Relaxed crystal structures

BiBO3 (Pna21), relaxed in r2SCAN:
{"group": "Pna2_1", "cell": {"a": 5.922, "b": 8.185, "c": 5.129}, "sites": [["Bi", "4a", 0.7294, 0.3981, 0.31], ["B", "4a", 0.926, 0.7929, 0.3038], ["O", "4a", 0.8952, 0.96, 0.292], ["O", "4a", 0.9373, 0.717, 0.5414], ["O", "4a", 0.9247, 0.7078, 0.0729]]}

BiB2AsO6 (P1), relaxed in r2SCAN:
{"group": "P1", "cell": {"a": 4.517, "b": 4.438, "c": 6.888, "alpha": 90.65, "beta": 72.36, "gamma": 99.52}, "sites": [["Bi", "1a", 0.755, 0.787, 0.519], ["As", "1a", 0.3859, 0.6193, 0.1437], ["B", "1a", 0.035, -0.1199, -0.0607], ["B", "1a", 0.9471, 0.3567, 0.7577], ["O", "1a", 0.3472, 0.8524, -0.0539], ["O", "1a", 1.0402, 0.1952, 0.8833], ["O", "1a", 0.788, 0.7847, 0.135], ["O", "1a", 0.9538, 0.6734, 0.7777], ["O", "1a", 0.2407, 0.8403, 0.359], ["O", "1a", 0.8482, 0.2587, 0.5943]]}

BiBO3 (Cc), relaxed in r2SCAN:
{"group": "Cc", "cell": {"a": 8.805, "b": 4.85, "c": 8.609, "beta": 135.61}, "sites": [["Bi", "4a", 0.135, 0.5019, 0.205], ["B", "4a", 0.1303, 0.9958, 0.9547], ["O", "4a", 0.0206, 0.1099, -0.0003], ["O", "4a", 0.2856, 0.1471, -0.0073], ["O", "4a", 0.0734, 0.7308, 0.8732]]}

BiB2AsO6 (Pc), relaxed in r2SCAN:
{"group": "Pc", "cell": {"a": 8.428, "b": 4.977, "c": 8.19, "beta": 128.09}, "sites": [["Bi", "2a", 0.128, 0.5077, 0.201], ["As", "2a", 0.5927, 0.9018, 0.1766], ["B", "2a", 0.1814, 0.9862, 0.9991], ["B", "2a", 0.6302, 0.5039, 0.9497], ["O", "2a", 0.0774, 0.1484, 0.0363], ["O", "2a", 0.361, 0.0824, 0.0421], ["O", "2a", 0.1095, 0.7356, 0.9197], ["O", "2a", 0.5067, 0.6372, -0.015], ["O", "2a", 0.8119, 0.592, 1.0238], ["O", "2a", 0.5322, 0.2814, 0.8226]]}

BiSb(BO3)2 (Pc), relaxed in r2SCAN:
{"group": "Pc", "cell": {"a": 8.583, "b": 4.894, "c": 8.437, "beta": 131}, "sites": [["Bi", "2a", 0.131, 0.5007, 0.203], ["Sb", "2a", 0.6135, 0.9513, 0.1901], ["B", "2a", 0.1635, 0.9838, 0.9907], ["B", "2a", 0.6347, 0.4959, 0.9603], ["O", "2a", 0.0596, 0.1219, 0.0377], ["O", "2a", 0.3304, 0.1073, 0.0267], ["O", "2a", 0.0986, 0.7257, 0.9092], ["O", "2a", 0.5155, 0.625, 0.997], ["O", "2a", 0.8073, 0.6137, 0.0198], ["O", "2a", 0.5534, 0.2508, 0.8533]]}

BiSb(BO3)2 (P1), relaxed in r2SCAN:
{"group": "P1", "cell": {"a": 4.976, "b": 4.843, "c": 8.4, "alpha": 125.2, "beta": 124.26, "gamma": 59.88}, "sites": [["Bi", "1a", 0.631, 0.631, 0.203], ["Sb", "1a", 0.5631, 0.6616, 0.698], ["B", "1a", 0.1299, 0.1604, 0.9733], ["B", "1a", 0.1114, 0.1674, 0.4748], ["O", "1a", 0.8786, 0.1648, 0.0002], ["O", "1a", 0.1786, 0.4667, 0.0376], ["O", "1a", 0.3228, 0.8313, 0.8813], ["O", "1a", 0.1417, 0.9194, 0.5232], ["O", "1a", 0.3974, 0.2215, 0.5204], ["O", "1a", 0.7926, 0.3301, 0.3743]]}

BiBO3 (Pna21), relaxed in r2SCAN:
{"group": "Pna2_1", "cell": {"a": 9.425, "b": 4.099, "c": 7.565}, "sites": [["Bi", "4a", 0.0651, 0.8872, 0.101], ["B", "4a", 0.819, 0.16, 0.2106], ["O", "4a", 0.8992, 0.241, 0.0653], ["O", "4a", 0.8856, 0.9416, 0.3256], ["O", "4a", 0.6833, 0.2567, 0.2408]]}
